Relaxed surfaces of Rh3Sn2 (P-3m1)

Miller indices refer to the conventional cell with roughly a = 4.4 Å, c = 5.5 Å. A slab's termination, or an adsorbate's site, needn't be the most stable one. Unless it was free, the lattice is the bulk crystal's, which may come from another functional.

A (20-21) slab (36 Rh and 24 Sn atoms), relaxed in r2SCAN:
60
Lattice="8.7186 0 0 2.1796 11.4585 0 0 0 24.913" pbc="T T F"
Sn 4.163 0.463 7.221
Sn 8.703 0.397 7.35
Rh 8.629 10.476 8.066
Rh 4.303 10.312 8.176
Rh 4.242 2.865 8.309
Sn 6.457 8.815 8.497
Sn 2.124 8.849 8.579
Rh 1.988 1.498 8.657
Sn 4.315 5.399 8.918
Sn 8.654 5.394 8.952
Rh 8.65 7.985 9.581
Rh 4.29 7.869 9.711
Rh 4.235 0.113 9.767
Rh 2.141 3.928 9.836
Rh 6.457 3.895 9.927
Rh 10.849 11.432 9.916
Sn 8.64 2.516 10.248
Rh 2.065 6.479 10.433
Rh 6.517 6.454 10.375
Sn 8.582 10.485 10.696
Sn 4.346 2.452 10.801
Sn 4.33 10.428 10.806
Rh 6.48 8.983 11.371
Rh 2.015 1.472 11.487
Rh 2.105 9.009 11.491
Rh 6.618 1.449 11.588
Rh 8.631 4.955 11.595
Rh 4.292 5.09 11.618
Sn 8.707 7.529 12.186
Sn 4.226 7.599 12.327
Sn 2.107 4.005 12.545
Sn 6.461 4.035 12.685
Rh 6.476 6.613 13.149
Rh 2.095 6.495 13.347
Rh 8.795 10.136 13.267
Rh 8.637 2.593 13.402
Rh 4.194 10.142 13.388
Rh 4.291 2.599 13.465
Sn 6.526 9.158 14.045
Sn 2.123 1.192 14.072
Sn 6.405 1.092 14.16
Rh 8.55 5.109 14.426
Rh 4.388 5.137 14.465
Sn 2.093 9.067 14.588
Rh 8.639 7.666 14.937
Rh 8.661 0.144 14.964
Rh 4.296 7.679 15.024
Rh 4.216 0.036 15.076
Rh 2.129 3.802 15.158
Rh 6.45 3.554 15.302
Sn 6.487 6.136 15.887
Sn 2.087 6.287 15.995
Rh 4.174 10.1 16.223
Sn 8.677 2.76 16.271
Sn 4.257 2.773 16.377
Rh 6.416 8.669 16.519
Rh 2.111 1.296 16.69
Rh 6.435 1.073 16.796
Sn 2.161 11.194 17.524
Sn 6.357 11.083 17.612

A (0001) slab (9 Rh and 6 Sn atoms), relaxed in r2SCAN:
15
Lattice="4.3593 0 0 -2.1796 3.7753 0 0 0 28.5966" pbc="T T F"
Rh 2.18 1.258 7.336
Sn 0 2.517 7.696
Rh 0 0 8.863
Sn 2.18 1.258 9.963
Rh 0 2.517 10.611
Rh 2.18 1.258 12.582
Sn 0 2.517 13.212
Rh 0 0 14.298
Sn 2.18 1.258 15.385
Rh 0 2.517 16.014
Rh 2.18 1.258 17.985
Sn 0 2.517 18.633
Rh 0 0 19.734
Sn 2.18 1.258 20.901
Rh 0 2.517 21.261

A (10-11) slab (30 Rh and 20 Sn atoms), relaxed in r2SCAN with the first 22 atoms held:
50
Lattice="6.9473 0 0 -2.7354 8.2784 0 0 0 29.8192" pbc="T T F"
Sn 0.632 0.209 11.757
Sn -0.735 4.348 11.757
Rh 5.718 1.889 12.426
Rh 4.35 6.028 12.426
Rh 2.815 0.93 13.362
Rh 1.447 5.069 13.362
Sn 0.953 2.61 14.03
Sn -0.415 6.75 14.03
Rh 0.109 0.036 14.442
Rh -1.259 4.175 14.442
Sn 4.844 1.601 14.853
Sn 3.476 5.74 14.853
Rh 2.982 3.281 15.522
Rh 1.615 7.42 15.522
Rh 0.08 2.322 16.458
Rh -1.288 6.461 16.458
Sn 5.165 4.002 17.126
Sn 3.797 8.141 17.126
Rh 4.321 1.428 17.538
Rh 2.953 5.567 17.538
Sn 2.109 2.992 17.949
Sn 0.741 7.132 17.949
Sn 4.955 3.929 7.89
Sn 3.61 8.074 7.922
Rh 4.116 1.355 8.372
Rh 2.736 5.492 8.377
Sn 1.901 2.922 8.47
Sn 0.53 7.053 8.47
Rh 1.506 0.501 9.304
Rh 0.117 4.614 9.293
Rh -2.009 6.232 9.63
Rh 4.17 3.664 10.332
Rh 2.772 7.809 10.355
Sn 3.65 1.218 10.951
Sn 2.281 5.329 10.954
Rh 1.454 2.772 11.302
Rh 0.076 6.916 11.298
Rh 0.236 4.675 18.589
Rh 1.581 0.53 18.73
Rh -1.962 6.175 19.317
Rh 4.35 3.534 19.549
Rh 2.831 7.949 19.561
Sn 2.596 5.421 20.342
Rh 1.627 3.034 20.465
Rh 0.368 6.882 20.531
Sn 3.69 1.254 20.802
Rh 6.261 1.919 20.986
Sn -0.613 4.49 21.117
Sn -1.978 8.004 21.167
Rh 1.702 1.564 22.522

A (11-22) slab (21 Rh and 14 Sn atoms), relaxed in r2SCAN:
35
Lattice="6.9473 0 0 0 7.5505 0 0 0 25.8836" pbc="T T F"
Sn 3.451 5.03 7.18
Rh 4.161 7.443 8.05
Sn 5.131 2.333 8.445
Rh 1.554 6.146 8.544
Sn 1.931 1.175 8.615
Rh 5.541 4.913 8.781
Rh 2.852 3.581 9.444
Rh 6.35 7.49 9.425
Rh 0.213 2.42 10.125
Sn 3.694 6.103 10.237
Rh 4.168 1.152 10.614
Sn 0.587 4.934 10.55
Rh 1.475 7.504 11.209
Sn 2.323 2.458 11.897
Rh 5.751 6.327 11.857
Sn 6.2 1.286 12.271
Rh 2.809 4.972 12.349
Rh 0.109 3.775 12.942
Rh 4.356 2.579 13.534
Sn 0.965 6.265 13.613
Rh 1.414 1.224 14.027
Sn 4.842 5.092 13.986
Rh 5.69 0.047 14.674
Sn 6.578 2.616 15.333
Rh 2.997 6.398 15.269
Sn 3.471 1.447 15.647
Rh 0.005 5.131 15.759
Rh 4.313 3.97 16.439
Rh 0.815 0.061 16.458
Rh 1.624 2.638 17.103
Rh 5.611 1.405 17.34
Sn 5.234 6.375 17.269
Sn 2.034 5.218 17.438
Rh 3.004 0.108 17.834
Sn 3.714 2.521 18.703

A (10-11) slab (45 Rh and 30 Sn atoms), relaxed in r2SCAN with the first 33 atoms held:
75
Lattice="6.9473 0 0 2.8442 12.4176 0 0 0 29.8192" pbc="T T F"
Sn 0.632 0.209 11.757
Sn 6.212 4.348 11.757
Sn 4.844 8.487 11.757
Rh 5.718 1.889 12.426
Rh 4.35 6.028 12.426
Rh 2.982 10.168 12.426
Rh 2.815 0.93 13.362
Rh 1.447 5.069 13.362
Rh 7.027 9.208 13.362
Sn 0.953 2.61 14.03
Sn 6.533 6.75 14.03
Sn 5.165 10.889 14.03
Rh 0.109 0.036 14.442
Rh 5.688 4.175 14.442
Rh 4.321 8.314 14.442
Sn 4.844 1.601 14.853
Sn 3.476 5.74 14.853
Sn 9.056 9.879 14.853
Rh 2.982 3.281 15.522
Rh 8.562 7.42 15.522
Rh 7.194 11.559 15.522
Rh 7.027 2.322 16.458
Rh 5.659 6.461 16.458
Rh 4.291 10.6 16.458
Sn 5.165 4.002 17.126
Sn 3.797 8.141 17.126
Sn 9.377 12.281 17.126
Rh 4.321 1.428 17.538
Rh 2.953 5.567 17.538
Rh 8.533 9.706 17.538
Sn 2.109 2.992 17.949
Sn 7.688 7.132 17.949
Sn 6.321 11.271 17.949
Sn 4.946 3.95 7.882
Sn 3.613 8.081 7.931
Sn 9.187 12.209 7.898
Rh 4.114 1.373 8.37
Rh 2.727 5.486 8.376
Sn 7.481 7.036 8.446
Rh 8.336 9.645 8.365
Sn 6.129 11.236 8.442
Sn 1.89 2.921 8.477
Rh 1.491 0.495 9.297
Rh 7.047 4.611 9.288
Rh 5.761 8.799 9.303
Rh 4.926 6.239 9.632
Rh 3.584 10.357 9.649
Rh 4.184 3.66 10.329
Rh 8.37 11.981 10.34
Rh 2.726 7.783 10.377
Sn 3.648 1.222 10.948
Sn 2.281 5.298 10.953
Sn 7.853 9.519 10.953
Rh 1.45 2.765 11.307
Rh 7.016 6.909 11.298
Rh 5.664 11.067 11.299
Rh 1.639 0.525 18.593
Rh 7.219 4.694 18.578
Rh 5.868 8.827 18.552
Rh 6.376 2.131 19.232
Rh 5.011 6.269 19.272
Rh 3.637 10.365 19.273
Rh 2.773 7.782 19.536
Rh 4.211 3.684 19.576
Rh 8.441 12.024 19.552
Sn 8.116 9.613 20.408
Sn 3.811 1.271 20.464
Rh 1.606 2.812 20.534
Sn 2.449 5.374 20.479
Rh 7.197 6.871 20.587
Rh 5.827 11.152 20.56
Sn 4.793 8.531 20.941
Sn 0.742 0.241 21.03
Sn 6.322 4.363 21.025
Rh 6.794 8.807 22.37
